Relaxed crystal structures

Ca2VO3 (P-3m1), relaxed in r2SCAN:
{"group": "P-3m1", "cell": {"a": 3.276, "c": 7.865}, "sites": [["Ca", "2d", "1/3", "2/3", 0.3209], ["V", "1a", 0, 0, 0], ["O", "1b", 0, 0, 0.5], ["O", "2d", "1/3", "2/3", 0.8568]]}

Gd2Cl3 (C2/m), relaxed in r2SCAN:
{"group": "C2/m", "cell": {"a": 15.542, "b": 3.914, "c": 10.285, "beta": 118.62}, "sites": [["Gd", "4i", 0.0932, 0, 0.4539], ["Gd", "4i", 0.3619, 0, 0.2089], ["Cl", "4i", 0.1592, 0, 0.0052], ["Cl", "4i", 0.2671, 0, 0.3792], ["Cl", "4i", 0.4539, 0, 0.7623]]}

Li2Ni3F8 (C2/m), relaxed in r2SCAN:
{"group": "C2/m", "cell": {"a": 10.049, "b": 6, "c": 5.146, "beta": 111.81}, "sites": [["Li", "4i", 0.3212, 0, 0.8608], ["Ni", "2a", 0, 0, 0], ["Ni", "4h", 0, 0.2597, 0.5], ["F", "4i", 0.1153, 0, 0.7447], ["F", "4i", 0.3836, 0, 0.2571], ["F", "8j", 0.1106, 0.2413, 0.2525]]}

Li2Ni3F8 (P4332), relaxed in r2SCAN:
{"group": "P4_332", "cell": {"a": 8.344}, "sites": [["Li", "8c", 0.998, 0.998, 0.998], ["Ni", "12d", 0.125, 0.3641, 0.8859], ["F", "8c", 0.3883, 0.3883, 0.3883], ["F", "24e", 0.1204, 0.134, 0.3873]]}
